Orthorhombic Ag3VS2Te2 from first principles

Ag3VS2Te2 was modelled from Cu3VS2Te2 (Cmm2; itself a constructed crystal) by replacing Cu by Ag.

We optimised the atoms and lattice with plane-wave r2SCAN in our DFT code, keeping the symmetry. We then ran the hybrid HSE06 (our DFT code) on the result.

Computing times, on virtual CPUs of a shared AMD EPYC server
Method | k-points | One run
r2SCAN (our DFT code) | 5×5×5 | 68 s on 1 CPU
SCAN (VASP) | 5×5×5 | not given
mBEEF (VASP) | 5×5×5 | not given
HSE06 (our DFT code) | 3×3×3 | 74 s on 1 CPU
One run is the wall time to compute the 8-atom cell from scratch, at fixed geometry with those k-points, plus any analysis of its bands, orbitals and charges, which differs between methods.

Spin-orbit coupling is left out of the properties listed below, though the crystal holds Te. The formation energy's elemental references include the S8 molecule. For the thermal conductivity, force constants were fitted to randomly displaced supercells, with k-meshes of their own, for the phonons' Boltzmann equation with three-phonon, four-phonon and isotope scattering. The crystal is perfect, ordered and at its 0 K volume, and conduction and scattering by electrons are left out. With r2SCAN or PBEsol, half of about 90 measured crystals came within a fifth and nine in ten within a factor of 2, not counting the softest and most anharmonic, for which no value is given. A random alloy can conduct several times less than an ordered one, and tens of times less if its masses differ widely. A learned potential lacks long-range dipole forces, and is typically 10 to 25% from DFT.

The crystal is orthorhombic (Cmm2). Its primitive cell in JSON:
{"lattice_angstrom": [[4.1607, -4.5862, 0.0], [4.1607, 4.5862, 0.0], [0.0, 0.0, 6.1585]], "species": ["S", "S", "V", "Ag", "Ag", "Ag", "Te", "Te"], "fractional": [[0.804, 0.196, 0.2698], [0.196, 0.804, 0.2698], [0.0, 0.0, 0.4765], [0.0, 0.0, 0.9801], [0.0, 0.5, 0.4794], [0.5, 0.0, 0.4794], [0.2612, 0.2612, 0.7207], [0.7388, 0.7388, 0.7207]]}

At 0 K, r2SCAN finds no imaginary vibration at the zone centre.

Method | Band gap (eV) | Formation energy (eV/atom) | Volume per atom (Å³) | Mean lattice thermal conductivity at 300 K (W/(m K))
r2SCAN | 0.56 | −0.358 | 29.38 | 1.61
HSE06 | 1.22 | n/a | n/a | n/a

In r2SCAN the gap is indirect; the valence edge is mainly Te p; the conduction edge is mainly V d. The machine-learned potential PET-MAD-S 1.6 disagrees on the mean lattice thermal conductivity at 300 K, giving 1.03 W/(m K).